Relaxed structures from a DFT study of S at the coincidence interface of Mo(001) with TiN(001)

They can include metastable forms and reference structures, such as a clean host or a free molecule. Learned potentials proposed many of the starting structures, and made any amorphous part.

A periodic cell (Mo73N36STi36), relaxed in r2SCAN with the first 26 atoms held:
146
Lattice="6.3013 6.3013 0 -6.3013 6.3013 0 -0.3913 -0.3913 23.6406" pbc="T T T"
Ti 0.128 2.231 19.224
N -2.032 6.373 19.151
Ti 2.118 4.221 19.257
N -4.114 4.291 19.339
Ti 0.077 6.375 19.267
Ti -2.03 8.482 19.267
Ti 2.101 8.51 19.252
Ti 0.106 10.506 19.252
Ti -2.035 4.213 19.351
N 0.045 4.298 19.352
N 4.235 4.281 19.358
N 2.178 6.338 19.358
Ti -4.191 6.37 19.351
Ti 4.269 6.372 19.354
N 0.043 8.448 19.354
N -4.107 8.45 19.352
N 0.029 0.049 19.465
N -2.054 2.132 19.465
Mo -3.588 4.816 21.495
Mo -0.289 4.812 21.5
Mo 2.977 5.08 21.509
Mo -3.592 8.115 21.5
Mo -0.277 8.128 21.508
Mo -0.518 1.585 21.584
Mo 3.044 7.966 21.555
Mo -0.438 11.449 21.555
Mo 0.077 2.161 0.989
Mo -3.079 5.308 0.969
Mo 0.064 5.313 0.967
Mo 3.203 5.286 0.976
Mo -3.073 8.448 0.967
Mo 0.054 8.443 0.968
Mo 3.198 8.457 0.991
Mo 0.073 11.587 0.991
Mo -1.509 3.726 2.521
Mo 1.644 3.721 2.513
Mo -4.649 6.868 2.531
Mo -1.505 6.87 2.497
Mo 1.638 6.869 2.519
Mo -1.511 10.013 2.523
Mo 1.639 10.02 2.522
Mo 4.794 6.866 2.569
Mo 0.072 2.139 4.115
Mo -3.08 5.292 4.113
Mo 0.072 5.3 4.117
Mo 3.22 5.291 4.128
Mo -3.077 8.444 4.12
Mo 0.069 8.445 4.125
Mo 3.214 8.442 4.128
Mo 0.07 11.585 4.135
Mo -1.5 3.715 5.65
Mo 1.656 3.717 5.66
Mo 4.788 6.847 5.681
Mo -4.657 6.855 5.683
Mo -1.506 6.868 5.667
Mo 1.652 6.862 5.682
Mo -1.508 10.019 5.698
Mo 1.648 10.011 5.668
Mo 0.07 2.129 7.205
Mo -3.042 5.289 7.228
Mo 0.063 8.437 7.242
Mo 0.075 5.325 7.267
Mo 3.217 5.277 7.283
Mo -3.075 8.415 7.266
Mo 3.208 8.415 7.259
Mo 0.088 11.569 7.287
Mo -1.399 3.596 8.727
Mo 1.515 3.601 8.733
Mo -1.539 6.802 8.809
Mo 4.942 6.959 8.757
Mo 1.756 10.094 8.757
Mo 1.738 6.789 8.863
Mo -4.675 6.928 8.86
Mo -1.655 10.055 8.872
Mo 0.06 8.483 10.044
Mo -0.008 2.25 10.527
S -4.148 5.408 10.511
Mo -2.852 8.411 10.48
Mo 0.067 5.726 10.647
Mo 2.78 8.403 10.72
Mo -0.027 11.025 10.835
Mo -2.132 4.409 10.974
Mo 2.318 4.37 10.996
Mo 4.124 6.24 11.033
Ti 0.081 8.46 12.634
N 0.056 6.351 12.842
N -2.069 8.448 12.819
N 0.066 2.159 12.867
N 2.18 8.478 12.861
N 0.046 10.575 12.912
Ti 0.088 0.124 13.026
Ti 2.117 2.125 12.986
Ti -1.985 2.18 12.968
Ti 0.06 4.21 12.978
Ti -4.183 4.324 12.96
N -2.048 4.274 13.021
N 2.161 4.262 13.022
Ti -2.05 6.428 12.995
Ti 2.106 6.411 13.013
Ti -2.009 10.482 13.007
N -4.153 6.396 13.088
N 4.258 6.37 13.053
Ti -2.049 4.268 15.045
N -2.041 6.365 15.037
Ti 0.056 6.389 15.044
N 0.059 8.465 15.019
Ti 2.142 8.473 15.046
Ti 0.056 10.543 15.04
N 0.054 0.058 15.1
N -2.054 2.17 15.087
Ti 0.05 2.169 15.107
N 2.164 2.167 15.078
N -4.146 4.269 15.061
N 0.054 4.276 15.074
Ti 2.157 4.263 15.066
N 4.258 4.265 15.078
Ti -4.137 6.374 15.115
N 2.157 6.368 15.073
Ti 4.256 6.37 15.069
Ti -2.022 8.464 15.059
Ti 0.036 0.059 17.245
N 0.054 2.164 17.189
Ti -4.126 4.278 17.202
N -2.046 4.253 17.203
Ti 0.038 4.282 17.196
N 2.157 4.266 17.187
Ti 4.26 4.291 17.209
N -4.157 6.363 17.234
Ti -2.046 6.357 17.187
N 0.065 6.368 17.181
Ti 2.183 6.368 17.197
N 4.26 6.37 17.228
Ti -4.127 8.45 17.198
N -2.038 8.474 17.185
Ti 0.049 8.455 17.2
N 2.157 8.467 17.177
N 0.059 10.565 17.177
Ti -2.05 2.147 17.252
Mo -1.91 6.487 22.941
Mo 1.246 3.338 22.986
Mo -1.904 3.363 23.024
Mo -5.035 6.491 23.026
Mo 1.225 6.492 22.985
Mo -1.902 9.622 22.987
Mo 1.239 9.63 22.993
Mo 4.386 6.481 23.172

A periodic cell (Mo73N36STi36), relaxed in r2SCAN with the first 26 atoms held:
146
Lattice="6.3013 6.3013 0 -6.3013 6.3013 0 -0.3913 -0.3913 23.6406" pbc="T T T"
Ti 0.128 2.231 19.224
N -2.032 6.373 19.151
Ti 2.118 4.221 19.257
N -4.114 4.291 19.339
Ti 0.077 6.375 19.267
Ti -2.03 8.482 19.267
Ti 2.101 8.51 19.252
Ti 0.106 10.506 19.252
Ti -2.035 4.213 19.351
N 0.045 4.298 19.352
N 4.235 4.281 19.358
N 2.178 6.338 19.358
Ti -4.191 6.37 19.351
Ti 4.269 6.372 19.354
N 0.043 8.448 19.354
N -4.107 8.45 19.352
N 0.029 0.049 19.465
N -2.054 2.132 19.465
Mo -3.588 4.816 21.495
Mo -0.289 4.812 21.5
Mo 2.977 5.08 21.509
Mo -3.592 8.115 21.5
Mo -0.277 8.128 21.508
Mo -0.518 1.585 21.584
Mo 3.044 7.966 21.555
Mo -0.438 11.449 21.555
Mo 0.068 2.171 0.985
Mo -3.088 5.318 0.97
Mo 0.054 5.322 0.966
Mo 3.193 5.296 0.971
Mo -3.081 8.459 0.968
Mo 0.048 8.452 0.966
Mo 3.191 8.469 0.99
Mo 0.064 11.596 0.989
Mo -1.521 3.744 2.519
Mo 1.634 3.738 2.511
Mo -4.662 6.883 2.519
Mo -1.518 6.887 2.496
Mo 1.623 6.885 2.513
Mo -1.519 10.028 2.513
Mo 1.63 10.035 2.523
Mo 4.779 6.883 2.567
Mo 0.057 2.162 4.107
Mo -3.094 5.31 4.119
Mo 0.056 5.318 4.119
Mo 3.205 5.308 4.12
Mo -3.087 8.461 4.12
Mo 0.055 8.46 4.13
Mo 3.198 8.462 4.128
Mo 0.056 11.603 4.129
Mo -1.531 3.746 5.656
Mo 1.644 3.748 5.651
Mo -4.66 6.874 5.655
Mo -1.521 6.884 5.679
Mo 1.634 6.884 5.68
Mo 4.768 6.872 5.671
Mo -1.52 10.039 5.681
Mo 1.632 10.037 5.685
Mo 0.057 2.162 7.105
Mo -3.093 5.311 7.256
Mo 0.058 5.345 7.273
Mo 3.208 5.309 7.252
Mo -3.057 8.462 7.272
Mo 0.054 8.459 7.256
Mo 3.173 8.461 7.273
Mo 0.057 11.579 7.274
Mo -1.41 3.632 8.74
Mo 1.53 3.631 8.737
Mo -4.772 6.993 8.738
Mo 4.891 6.995 8.745
Mo -1.609 6.795 8.841
Mo 1.724 6.796 8.832
Mo -1.608 10.129 8.834
Mo 1.723 10.126 8.837
S 0.062 2.165 9.934
Mo 0.058 8.458 10.056
Mo 0.068 5.822 10.68
Mo -2.588 8.473 10.675
Mo 2.697 8.458 10.68
Mo 0.054 11.103 10.681
Mo -2.216 4.427 10.969
Mo 2.324 4.429 10.975
Mo -3.979 6.191 10.97
Mo 4.092 6.193 10.979
Ti 0.061 8.465 12.653
N 0.059 6.348 12.861
N -2.057 8.464 12.859
N 2.174 8.46 12.876
N 0.056 10.578 12.877
Ti 0.057 0.127 12.992
Ti -1.977 2.161 12.993
N 0.053 2.157 12.986
Ti 2.09 2.162 12.995
Ti -4.203 4.202 13.02
Ti 0.058 4.193 12.995
N -2.044 4.263 12.995
N 2.16 4.263 13.007
N -4.143 6.362 12.995
Ti -1.982 6.422 13.005
Ti 2.102 6.42 13.022
N 4.258 6.361 13.009
Ti -1.985 10.506 13.021
Ti -2.034 4.251 15.043
Ti -4.155 6.369 15.043
N -2.047 6.358 15.043
Ti 0.06 6.386 15.046
Ti -2.018 8.465 15.046
N 0.059 8.464 15.028
N -2.054 2.161 15.09
N -4.139 4.266 15.072
N 0.056 4.273 15.076
Ti 2.147 4.251 15.061
N 4.257 4.267 15.074
N -6.244 6.352 15.09
N 2.163 6.361 15.074
Ti 4.27 6.372 15.063
N -4.132 8.46 15.076
Ti 2.134 8.465 15.072
Ti 0.058 10.539 15.071
Ti 0.057 2.161 15.156
Ti 0.041 0.054 17.244
Ti -2.05 2.144 17.244
N 0.056 2.16 17.209
N -2.045 4.25 17.21
Ti -4.125 4.28 17.181
Ti 0.038 4.286 17.194
N 2.159 4.262 17.188
Ti 4.259 4.289 17.2
N -4.155 6.36 17.211
Ti -2.052 6.353 17.185
N 0.065 6.365 17.182
Ti 2.185 6.363 17.199
N 4.262 6.366 17.229
Ti -4.12 8.443 17.194
N -2.04 8.471 17.181
Ti 0.046 8.45 17.206
N 2.159 8.464 17.184
N 0.059 10.563 17.184
Mo -1.913 6.493 22.94
Mo 1.241 3.345 22.985
Mo -1.91 3.367 23.023
Mo -5.039 6.497 23.022
Mo 1.223 6.498 22.981
Mo -1.907 9.629 22.981
Mo 1.232 9.637 22.994
Mo 4.384 6.488 23.173

A slab (Mo73N36STi36), relaxed in r2SCAN with the first 26 atoms held:
146
Lattice="6.3013 6.3013 0 -6.3013 6.3013 0 0 0 35.49" pbc="T T F"
Ti 0.128 2.231 12.841
N -2.032 6.373 12.768
Ti 2.118 4.221 12.874
Ti 0.077 6.375 12.884
Ti -2.03 8.482 12.884
Ti 2.101 8.51 12.869
Ti 0.106 10.506 12.869
Ti -2.035 4.213 12.968
N -4.114 4.291 12.956
N 0.045 4.298 12.969
N 4.235 4.281 12.975
N 2.178 6.338 12.975
Ti -4.191 6.37 12.968
Ti 4.269 6.372 12.971
N 0.043 8.448 12.971
N -4.107 8.45 12.969
N 0.029 0.049 13.082
N -2.054 2.132 13.082
Mo -3.588 4.816 15.112
Mo -0.289 4.812 15.117
Mo 2.977 5.08 15.126
Mo -3.592 8.115 15.117
Mo -0.277 8.128 15.126
Mo -0.518 1.585 15.201
Mo 3.044 7.966 15.172
Mo -0.438 11.449 15.172
N 0.052 2.156 6.526
N -2.043 4.259 6.495
N 2.16 4.264 6.509
N -4.146 6.362 6.495
N 0.057 6.362 6.499
N 4.258 6.362 6.512
N -2.044 8.463 6.498
N 2.162 8.458 6.517
N 0.053 10.567 6.517
Ti 0.056 0.06 6.684
Ti -2.044 2.161 6.684
Ti 2.157 2.159 6.675
Ti -4.143 4.262 6.677
Ti 0.055 4.263 6.675
Ti 4.256 4.261 6.678
Ti -2.045 6.361 6.652
Ti 2.158 6.36 6.679
Ti 0.056 8.46 6.673
N -2.045 6.361 8.646
N 0.056 0.061 8.691
N -2.043 2.16 8.691
Ti 0.06 2.164 8.718
N 2.158 2.157 8.674
N -4.142 4.264 8.68
Ti -2.045 4.257 8.668
N 0.053 4.263 8.674
Ti 2.15 4.254 8.69
N 4.259 4.261 8.678
Ti -4.149 6.361 8.668
Ti 0.061 6.362 8.677
N 2.158 6.363 8.679
Ti 4.259 6.363 8.692
Ti -2.043 8.465 8.676
N 0.055 8.46 8.669
Ti 2.152 8.468 8.702
Ti 0.063 10.557 8.701
Ti 0.039 0.058 10.83
Ti -2.046 2.143 10.833
N 0.057 2.162 10.809
N -2.043 4.249 10.832
Ti -4.12 4.285 10.791
Ti 0.038 4.279 10.782
N 2.155 4.259 10.807
Ti 4.254 4.294 10.808
Ti -2.057 6.348 10.799
N -4.156 6.362 10.831
N 0.064 6.363 10.81
Ti 2.19 6.358 10.807
Ti -4.126 8.443 10.782
N -2.042 8.471 10.81
Ti 0.046 8.452 10.77
N 2.158 8.463 10.813
N 0.058 10.563 10.813
N 4.263 6.367 10.853
Mo 1.242 3.345 16.616
Mo -1.914 6.49 16.565
Mo 1.224 6.497 16.615
Mo -1.907 9.628 16.615
Mo 1.232 9.636 16.627
Mo -1.908 3.364 16.655
Mo -5.04 6.496 16.656
Mo 4.383 6.486 16.808
Mo -3.48 4.923 18.231
Mo -0.337 4.928 18.229
Mo 2.802 4.903 18.235
Mo -3.475 8.066 18.229
Mo -0.344 8.059 18.226
Mo 2.796 8.076 18.248
Mo -0.327 11.2 18.248
Mo -0.325 1.777 18.258
Mo -1.911 3.348 19.811
Mo 1.24 3.341 19.791
Mo -5.055 6.491 19.811
Mo -1.91 6.492 19.771
Mo 1.232 6.487 19.797
Mo -1.915 9.634 19.797
Mo 1.238 9.64 19.805
Mo 4.389 6.49 19.855
Mo -0.336 1.764 21.398
Mo -3.486 4.915 21.373
Mo -0.337 4.915 21.379
Mo 2.813 4.913 21.392
Mo -3.486 8.065 21.379
Mo -0.338 8.063 21.37
Mo 2.813 8.065 21.385
Mo -0.336 11.215 21.385
Mo 1.239 3.338 22.941
Mo -1.912 3.337 22.973
Mo -5.065 6.487 22.973
Mo -1.913 6.488 22.957
Mo 1.239 6.49 22.969
Mo 4.389 6.488 22.983
Mo -1.912 9.639 22.97
Mo 1.238 9.639 22.969
Mo -3.487 4.914 24.504
Mo -0.351 4.928 24.526
Mo 2.816 4.914 24.549
Mo -3.473 8.05 24.526
Mo -0.339 8.062 24.503
Mo 2.796 8.079 24.521
Mo -0.321 11.197 24.522
Mo -0.339 1.761 24.55
Mo 1.239 3.337 26.058
Mo 4.389 6.487 26.091
Mo 1.238 9.637 26.145
Mo -1.926 3.349 26.153
Mo -5.051 6.473 26.153
Mo -1.913 6.487 26.162
Mo 1.226 6.502 26.152
Mo -1.899 9.626 26.153
Mo -3.489 4.912 27.496
Mo -0.342 8.053 27.497
Mo -0.25 4.829 27.581
Mo 2.879 7.998 27.551
Mo -3.572 8.15 27.581
Mo -0.4 11.281 27.552
Mo -0.3 1.8 27.687
Mo 2.777 4.874 27.687
S 4.389 6.488 28.782
Mo 1.238 3.337 28.986

A slab (Mo73N36STi36), relaxed in r2SCAN with the first 26 atoms held:
146
Lattice="6.3013 6.3013 0 -6.3013 6.3013 0 0 0 35.49" pbc="T T F"
Ti 0.128 2.231 12.841
N -2.032 6.373 12.768
Ti 2.118 4.221 12.874
Ti 0.077 6.375 12.884
Ti -2.03 8.482 12.884
Ti 2.101 8.51 12.869
Ti 0.106 10.506 12.869
Ti -2.035 4.213 12.968
N -4.114 4.291 12.956
N 0.045 4.298 12.969
N 4.235 4.281 12.975
N 2.178 6.338 12.975
Ti -4.191 6.37 12.968
Ti 4.269 6.372 12.971
N 0.043 8.448 12.971
N -4.107 8.45 12.969
N 0.029 0.049 13.082
N -2.054 2.132 13.082
Mo -3.588 4.816 15.112
Mo -0.289 4.812 15.117
Mo 2.977 5.08 15.126
Mo -3.592 8.115 15.117
Mo -0.277 8.128 15.126
Mo -0.518 1.585 15.201
Mo 3.044 7.966 15.172
Mo -0.438 11.449 15.172
N 0.052 2.156 6.526
N -2.043 4.259 6.495
N 2.16 4.264 6.509
N -4.146 6.362 6.495
N 0.057 6.362 6.499
N 4.257 6.362 6.512
N -2.044 8.463 6.499
N 2.162 8.458 6.517
N 0.053 10.567 6.517
Ti 0.056 0.06 6.685
Ti -2.044 2.161 6.684
Ti 2.157 2.159 6.675
Ti -4.143 4.262 6.677
Ti 0.055 4.262 6.675
Ti 4.256 4.261 6.679
Ti -2.045 6.361 6.653
Ti 2.158 6.36 6.679
Ti 0.056 8.46 6.673
N -2.045 6.361 8.646
N 0.056 0.06 8.691
N -2.043 2.16 8.691
Ti 0.06 2.164 8.717
N 2.158 2.157 8.674
N -4.142 4.264 8.68
Ti -2.045 4.257 8.668
N 0.053 4.263 8.674
Ti 2.15 4.254 8.69
N 4.259 4.261 8.679
Ti -4.149 6.361 8.669
Ti 0.061 6.362 8.677
N 2.157 6.363 8.679
Ti 4.259 6.363 8.692
Ti -2.043 8.465 8.677
N 0.055 8.46 8.669
Ti 2.152 8.468 8.702
Ti 0.063 10.557 8.701
Ti 0.039 0.058 10.83
Ti -2.046 2.143 10.833
N 0.057 2.162 10.809
N -2.043 4.249 10.832
Ti -4.121 4.285 10.791
Ti 0.038 4.279 10.782
N 2.155 4.259 10.808
Ti 4.254 4.294 10.809
Ti -2.057 6.348 10.799
N -4.156 6.362 10.831
N 0.064 6.363 10.81
Ti 2.19 6.358 10.807
Ti -4.126 8.443 10.782
N -2.042 8.471 10.81
Ti 0.046 8.452 10.77
N 2.158 8.463 10.813
N 0.058 10.563 10.813
N 4.263 6.367 10.853
Mo 1.242 3.345 16.614
Mo -1.914 6.489 16.566
Mo 1.223 6.497 16.615
Mo -1.907 9.627 16.615
Mo 1.232 9.636 16.626
Mo -1.909 3.364 16.656
Mo -5.04 6.495 16.655
Mo 4.382 6.485 16.808
Mo -3.481 4.922 18.233
Mo -0.339 4.928 18.229
Mo 2.8 4.905 18.234
Mo -3.476 8.067 18.229
Mo -0.345 8.06 18.227
Mo 2.794 8.077 18.246
Mo -0.328 11.2 18.248
Mo -0.326 1.778 18.256
Mo -1.914 3.349 19.808
Mo 1.238 3.339 19.794
Mo -5.056 6.489 19.807
Mo -1.913 6.491 19.77
Mo 1.23 6.487 19.795
Mo -1.917 9.633 19.794
Mo 1.236 9.64 19.809
Mo 4.388 6.489 19.855
Mo -0.337 1.766 21.387
Mo -3.489 4.916 21.379
Mo -0.34 4.916 21.381
Mo 2.811 4.913 21.386
Mo -3.488 8.065 21.378
Mo -0.341 8.064 21.373
Mo 2.811 8.067 21.382
Mo -0.337 11.214 21.386
Mo 1.236 3.338 22.943
Mo -1.917 3.335 22.97
Mo -5.067 6.484 22.971
Mo -1.914 6.487 22.95
Mo 1.237 6.489 22.979
Mo 4.386 6.487 22.977
Mo -1.912 9.638 22.965
Mo 1.236 9.634 22.982
Mo -0.359 1.767 24.522
Mo -3.488 4.899 24.525
Mo -0.346 4.932 24.53
Mo 2.815 4.927 24.529
Mo -3.467 8.066 24.522
Mo -0.33 8.065 24.507
Mo 2.799 8.065 24.508
Mo -0.341 11.198 24.524
Mo -1.935 3.318 26.135
Mo 1.234 3.345 26.063
Mo -5.065 6.481 26.076
Mo -1.899 6.482 26.135
Mo 4.371 6.482 26.143
Mo -1.896 9.617 26.134
Mo 1.235 6.511 26.179
Mo 1.236 9.626 26.185
Mo -0.456 8.047 27.519
Mo 2.919 8.055 27.518
Mo -0.255 1.791 27.611
Mo -0.268 4.819 27.606
Mo 2.734 4.811 27.606
Mo -3.527 5.057 27.567
Mo -3.569 8.089 27.611
Mo -0.299 11.351 27.566
S -5.067 6.477 28.921
Mo 1.234 3.372 28.988

A slab (Mo74N36STi36), relaxed in r2SCAN with the first 26 atoms held:
147
Lattice="6.3013 6.3013 0 -6.3013 6.3013 0 0 0 35.49" pbc="T T F"
Ti 0.128 2.231 12.841
N -2.032 6.373 12.768
Ti 2.118 4.221 12.874
Ti 0.077 6.375 12.884
Ti -2.03 8.482 12.884
Ti 2.101 8.51 12.869
Ti 0.106 10.506 12.869
Ti -2.035 4.213 12.968
N -4.114 4.291 12.956
N 0.045 4.298 12.969
N 4.235 4.281 12.975
N 2.178 6.338 12.975
Ti -4.191 6.37 12.968
Ti 4.269 6.372 12.971
N 0.043 8.448 12.971
N -4.107 8.45 12.969
N 0.029 0.049 13.082
N -2.054 2.132 13.082
Mo -3.588 4.816 15.112
Mo -0.289 4.812 15.117
Mo 2.977 5.08 15.126
Mo -3.592 8.115 15.117
Mo -0.277 8.128 15.126
Mo -0.518 1.585 15.201
Mo 3.044 7.966 15.172
Mo -0.438 11.449 15.172
S -2.032 2.139 3.937
Ti -2.042 2.153 6.063
N 2.16 4.264 6.52
N -4.146 6.361 6.505
N 0.059 6.36 6.508
N -2.043 8.46 6.501
N 0.054 10.566 6.529
N 0.058 2.156 6.576
N -2.043 4.261 6.555
Ti -2.044 6.377 6.649
N 4.257 6.36 6.571
N 2.158 8.459 6.568
Ti 0.046 0.07 6.672
Ti -4.132 4.252 6.666
Ti 0.046 4.252 6.663
Ti 2.171 6.371 6.667
Ti -4.135 8.458 6.671
Ti 0.047 8.458 6.668
Ti -2.044 10.545 6.675
N -2.044 6.35 8.639
N -2.044 2.159 8.734
Ti 0 2.165 8.708
N 2.143 2.158 8.667
Ti -2.044 4.207 8.668
Ti 2.157 4.249 8.687
N -4.144 4.264 8.67
N 0.056 4.263 8.664
N 4.259 4.272 8.672
N -6.241 6.359 8.68
Ti -4.139 6.366 8.665
Ti 0.054 6.366 8.671
N 2.155 6.36 8.67
Ti 4.257 6.404 8.69
Ti -2.043 8.469 8.677
N 0.073 8.46 8.662
Ti 2.215 8.466 8.693
Ti 0.056 10.549 8.697
Ti 0.038 0.059 10.81
N 0.053 2.161 10.81
N -2.043 4.248 10.831
Ti -4.117 4.286 10.776
Ti 0.034 4.281 10.767
N 2.154 4.26 10.807
Ti 4.255 4.293 10.804
N -4.157 6.362 10.829
Ti -2.057 6.353 10.797
N 0.067 6.363 10.809
Ti 2.192 6.36 10.796
Ti -4.123 8.44 10.778
Ti 0.043 8.449 10.766
N -2.042 8.47 10.813
N 2.163 8.463 10.815
N 0.06 10.564 10.812
Ti -2.042 2.141 10.905
N 4.263 6.372 10.855
Mo 1.24 3.347 16.616
Mo -1.913 6.49 16.563
Mo 1.223 6.498 16.614
Mo -1.907 9.628 16.611
Mo 1.232 9.638 16.626
Mo -1.91 3.365 16.652
Mo -5.039 6.495 16.652
Mo 4.383 6.485 16.806
Mo -3.481 4.923 18.234
Mo -0.339 4.929 18.23
Mo 2.801 4.906 18.233
Mo -3.475 8.067 18.232
Mo -0.344 8.06 18.228
Mo 2.795 8.077 18.247
Mo -0.326 1.778 18.258
Mo -0.327 11.2 18.251
Mo 1.239 3.343 19.794
Mo -1.912 3.35 19.805
Mo -5.055 6.491 19.8
Mo -1.913 6.494 19.77
Mo 1.23 6.49 19.797
Mo -1.916 9.636 19.789
Mo 1.237 9.642 19.807
Mo 4.389 6.491 19.855
Mo -0.337 1.767 21.393
Mo -3.487 4.917 21.382
Mo -0.338 4.918 21.381
Mo 2.811 4.915 21.385
Mo -3.487 8.067 21.384
Mo -0.342 8.066 21.375
Mo 2.813 8.068 21.385
Mo -0.336 11.216 21.391
Mo 1.237 3.343 22.944
Mo -5.065 6.49 22.945
Mo -1.915 3.34 22.961
Mo -1.913 6.491 22.951
Mo 1.238 6.495 22.977
Mo 4.387 6.491 22.976
Mo -1.913 9.643 22.955
Mo 1.237 9.639 22.98
Mo -0.359 1.767 24.529
Mo -3.485 4.901 24.528
Mo -0.343 4.933 24.528
Mo 2.813 4.929 24.526
Mo -3.466 8.065 24.529
Mo -0.329 8.065 24.511
Mo 2.801 8.067 24.512
Mo -0.341 11.201 24.528
Mo -1.935 3.331 26.143
Mo 1.238 3.351 26.066
Mo -5.064 6.479 26.066
Mo -1.894 6.5 26.14
Mo 4.365 6.5 26.144
Mo -1.892 9.631 26.138
Mo 1.236 6.508 26.177
Mo 1.237 9.624 26.179
Mo -0.469 8.065 27.527
Mo 2.928 8.066 27.525
Mo -0.249 1.768 27.649
Mo -0.272 4.826 27.594
Mo 2.742 4.813 27.595
Mo -3.557 5.01 27.595
Mo -3.574 8.065 27.649
Mo -0.27 11.313 27.596
Mo 1.235 3.356 28.992
Mo -5.064 6.477 28.991

A slab (Mo73N36STi36), relaxed in r2SCAN with the first 26 atoms held:
146
Lattice="6.3013 6.3013 0 -6.3013 6.3013 0 0 0 35.49" pbc="T T F"
Ti 0.128 2.231 12.841
N -2.032 6.373 12.768
Ti 2.118 4.221 12.874
Ti 0.077 6.375 12.884
Ti -2.03 8.482 12.884
Ti 2.101 8.51 12.869
Ti 0.106 10.506 12.869
Ti -2.035 4.213 12.968
N -4.114 4.291 12.956
N 0.045 4.298 12.969
N 4.235 4.281 12.975
N 2.178 6.338 12.975
Ti -4.191 6.37 12.968
Ti 4.269 6.372 12.971
N 0.043 8.448 12.971
N -4.107 8.45 12.969
N 0.029 0.049 13.082
N -2.054 2.132 13.082
Mo -3.588 4.816 15.112
Mo -0.289 4.812 15.117
Mo 2.977 5.08 15.126
Mo -3.592 8.115 15.117
Mo -0.277 8.128 15.126
Mo -0.518 1.585 15.201
Mo 3.044 7.966 15.172
Mo -0.438 11.449 15.172
N 0.052 2.156 6.526
N -2.043 4.259 6.495
N 2.16 4.264 6.509
N -4.146 6.362 6.495
N 0.057 6.361 6.499
N 4.257 6.361 6.512
N -2.044 8.463 6.498
N 2.162 8.458 6.517
N 0.053 10.567 6.517
Ti 0.056 0.059 6.684
Ti -2.045 2.161 6.684
Ti 2.157 2.158 6.675
Ti -4.143 4.262 6.677
Ti 0.055 4.262 6.675
Ti 4.256 4.261 6.678
Ti -2.045 6.361 6.652
Ti 2.158 6.36 6.679
Ti 0.055 8.46 6.673
N -2.045 6.361 8.646
N 0.056 0.06 8.691
N -2.043 2.16 8.691
Ti 0.06 2.164 8.718
N 2.158 2.157 8.674
N -4.142 4.264 8.68
Ti -2.045 4.257 8.668
N 0.053 4.262 8.674
Ti 2.15 4.254 8.69
N 4.258 4.261 8.679
Ti -4.149 6.361 8.668
Ti 0.061 6.362 8.677
N 2.157 6.363 8.679
Ti 4.259 6.363 8.691
Ti -2.043 8.465 8.676
N 0.055 8.46 8.669
Ti 2.152 8.468 8.702
Ti 0.062 10.557 8.701
Ti 0.039 0.058 10.831
Ti -2.046 2.143 10.833
N 0.057 2.161 10.809
N -2.044 4.249 10.831
Ti -4.121 4.285 10.79
Ti 0.038 4.279 10.782
N 2.155 4.259 10.808
Ti 4.254 4.294 10.809
Ti -2.057 6.348 10.798
N -4.156 6.362 10.831
N 0.064 6.363 10.81
Ti 2.19 6.358 10.807
Ti -4.126 8.443 10.782
N -2.042 8.47 10.81
Ti 0.046 8.452 10.769
N 2.159 8.463 10.813
N 0.058 10.563 10.813
N 4.263 6.367 10.853
Mo 1.242 3.346 16.613
Mo -1.913 6.491 16.563
Mo 1.224 6.498 16.61
Mo -1.906 9.627 16.608
Mo 1.232 9.637 16.622
Mo -1.909 3.365 16.651
Mo -5.04 6.495 16.651
Mo 4.383 6.487 16.805
Mo -3.48 4.924 18.235
Mo -0.337 4.93 18.227
Mo 2.802 4.906 18.233
Mo -3.474 8.067 18.227
Mo -0.342 8.06 18.236
Mo 2.797 8.077 18.245
Mo -0.326 11.2 18.248
Mo -0.324 1.778 18.257
Mo 1.241 3.342 19.79
Mo -1.911 3.35 19.799
Mo -5.055 6.492 19.798
Mo -1.911 6.493 19.767
Mo 1.233 6.49 19.792
Mo 4.39 6.491 19.85
Mo -1.914 9.635 19.785
Mo 1.239 9.643 19.801
Mo -0.337 1.767 21.386
Mo -3.485 4.918 21.386
Mo -0.336 4.92 21.377
Mo 2.813 4.913 21.387
Mo -3.484 8.066 21.379
Mo -0.338 8.065 21.408
Mo 2.813 8.068 21.382
Mo -0.335 11.213 21.386
Mo -1.918 3.343 22.95
Mo 1.241 3.344 22.944
Mo -5.061 6.488 22.946
Mo -1.913 6.493 22.946
Mo 1.236 6.496 22.971
Mo 4.385 6.488 22.965
Mo -1.912 9.642 22.951
Mo 1.234 9.638 22.973
Mo -0.348 1.766 24.514
Mo -3.495 4.905 24.513
Mo -0.344 4.934 24.513
Mo 2.803 4.925 24.511
Mo -3.458 8.066 24.518
Mo -0.324 8.064 24.549
Mo 2.808 8.066 24.508
Mo -0.344 11.198 24.514
Mo -1.925 3.333 26.122
Mo 1.234 3.348 26.073
Mo -5.068 6.481 26.074
Mo -1.936 6.462 26.121
Mo 4.376 6.498 26.124
Mo -1.934 9.669 26.121
Mo 1.264 6.466 26.157
Mo 1.266 9.666 26.157
S -0.369 8.066 27.229
Mo -0.296 1.77 27.63
Mo -0.306 4.762 27.613
Mo 2.75 4.831 27.592
Mo -3.546 4.993 27.594
Mo 3.094 8.066 27.572
Mo -0.303 11.373 27.614
Mo -3.641 8.062 27.68
Mo 1.2 3.343 29.004
Mo -5.095 6.49 29.002
